Relaxed structures from a DFT study of B on C's site next to interstitial F in SiC (P63mc); 4H polytype, on the C site with 4 Si at 1.89 Å

They can include metastable forms, forms that only their symmetry keeps from distorting, and reference structures, such as a clean host or a free molecule. Many lattices were held, and may come from another functional. Learned potentials proposed many of the starting structures, and made any amorphous part.

A supercell with the defect (1 B, 79 C, 1 F and 80 Si atoms), relaxed in r2SCAN:
161
Lattice="-6.1558 10.6622 0 7.6948 -2.6655 -10.0772 -12.3116 -5.3311 0" pbc="T T T"
Si -6.156 -5.334 -10.07
Si -3.073 -5.33 -10.074
Si -7.694 -2.664 -10.072
Si -4.613 -2.664 -10.072
Si -1.532 -2.659 -10.069
Si 1.542 -2.666 -10.076
Si 4.616 -2.674 -10.075
Si -3.086 0.012 -10.075
Si 0.01 0.01 -10.074
Si 3.078 -0.001 -10.073
Si -10.774 2.664 -10.071
Si 3.072 5.328 -10.068
F -1.546 3.108 -9.161
C -6.158 -5.337 -8.186
C -3.074 -5.331 -8.189
C -7.687 -2.665 -8.188
C -4.62 -2.677 -8.188
C -1.535 -2.662 -8.185
C 1.543 -2.674 -8.192
C 4.614 -2.674 -8.188
C -9.24 -0.004 -8.182
C -6.161 -0.001 -8.192
C -3.098 -0.021 -8.191
C 0.019 -0.023 -8.188
C 3.077 -0.003 -8.188
C -10.772 2.669 -8.186
C -7.705 2.663 -8.191
C -4.634 2.66 -8.206
C 1.556 2.663 -8.193
C -6.148 5.324 -8.188
C -3.068 5.327 -8.182
C -0.005 5.331 -8.174
B -1.538 2.662 -7.748
Si -4.614 -6.219 -7.564
Si -6.157 -3.559 -7.565
Si -3.075 -3.555 -7.565
Si 0.004 -3.557 -7.565
Si -7.698 -0.889 -7.558
Si -4.625 -0.901 -7.568
Si -1.539 -0.876 -7.559
Si 1.542 -0.906 -7.559
Si 4.611 -0.897 -7.566
Si -9.239 1.774 -7.561
Si -6.166 1.779 -7.572
Si 3.088 1.779 -7.563
Si -7.693 4.44 -7.566
Si -4.6 4.431 -7.559
Si -3.085 7.1 -7.561
Si 0.004 7.107 -7.562
Si -3.161 1.724 -7.459
Si 0.082 1.723 -7.456
Si 1.527 4.436 -7.545
Si -1.537 4.539 -7.348
C -7.708 -6.226 -5.678
C -9.233 -3.551 -5.662
C -6.159 -3.554 -5.674
C -3.077 -3.55 -5.67
C -7.696 -0.886 -5.662
C -4.619 -0.881 -5.676
C -1.54 -0.87 -5.666
C 1.533 -0.89 -5.661
C -12.312 1.783 -5.664
C -9.235 1.777 -5.667
C -6.154 1.78 -5.673
C -10.772 4.446 -5.668
C -7.693 4.443 -5.67
C -4.598 4.435 -5.662
C -6.154 7.109 -5.673
C -3.088 7.112 -5.659
C -10.78 -0.888 -5.643
C -3.107 1.761 -5.574
C 0.03 1.764 -5.57
C -1.536 4.514 -5.498
Si -6.174 -5.337 -5.074
Si -4.621 -2.652 -5.071
Si -1.535 -2.647 -5.07
Si -10.776 2.665 -5.057
Si -7.69 2.662 -5.06
Si -9.231 5.334 -5.058
Si -6.137 5.325 -5.069
Si -10.759 -2.663 -5.003
Si -7.694 -2.664 -5.043
Si -12.295 0.027 -4.98
Si -9.234 0 -5.036
Si -6.155 0.004 -5.045
Si -3.084 -0.007 -5.012
Si 0.004 -0.005 -5.007
Si 3.072 0 -5.044
Si -4.625 2.665 -5.012
Si -1.538 2.678 -5.001
Si -3.091 5.356 -4.982
Si -4.621 8 -5.039
Si -1.545 7.995 -5.043
C -9.242 -5.332 -3.153
C -7.694 -2.663 -3.152
C -4.622 -2.64 -3.198
C -6.153 0.004 -3.153
C -13.856 2.663 -3.153
C -10.784 2.656 -3.173
C -7.682 2.657 -3.175
C -12.344 5.319 -3.203
C -6.128 5.322 -3.195
C -7.689 8.023 -3.194
C -10.762 -2.659 -3.122
C -12.295 0.009 -3.106
C -9.229 0.003 -3.144
C -3.078 -0.01 -3.129
C -0.001 -0.006 -3.125
C -4.622 2.669 -3.13
C -1.538 2.664 -3.116
C -9.234 5.336 -3.139
C -3.088 5.339 -3.108
C -4.621 7.997 -3.147
Si -9.233 3.497 -2.587
Si -10.848 6.256 -2.632
Si -7.623 6.259 -2.627
Si -10.774 -4.441 -2.509
Si -7.707 -4.442 -2.529
Si -12.307 -1.776 -2.498
Si -9.226 -1.772 -2.506
Si -6.156 -1.771 -2.525
Si -3.077 -1.784 -2.528
Si -13.849 0.89 -2.502
Si -10.763 0.889 -2.5
Si -7.688 0.886 -2.52
Si -4.615 0.887 -2.511
Si -1.539 0.885 -2.501
Si -15.394 3.554 -2.518
Si -12.318 3.552 -2.536
Si -6.155 3.557 -2.524
Si -3.079 3.555 -2.499
Si -4.616 6.224 -2.506
Si -6.154 8.888 -2.51
C -10.848 6.25 -0.789
C -7.621 6.251 -0.783
C -9.233 3.53 -0.69
Si -9.234 5.357 -0.661
C -10.773 -4.442 -0.618
C -12.308 -1.777 -0.61
C -9.226 -1.772 -0.614
C -6.15 -1.776 -0.626
C -13.848 0.89 -0.614
C -10.764 0.898 -0.611
C -7.69 0.897 -0.624
C -4.615 0.886 -0.619
C -1.54 0.884 -0.612
C -15.394 3.552 -0.624
C -12.315 3.553 -0.64
C -6.155 3.557 -0.63
C -3.078 3.554 -0.61
C -13.856 6.217 -0.632
C -4.619 6.22 -0.615
C -9.233 8.872 -0.633
C -6.161 8.882 -0.614
Si -7.689 -2.668 0.001
Si -13.855 2.666 -0.001
Si -15.393 5.329 -0.001
Si -12.313 5.327 -0.025
Si -6.159 5.329 -0.012
Si -10.766 7.986 -0.01
Si -7.701 7.986 -0.003
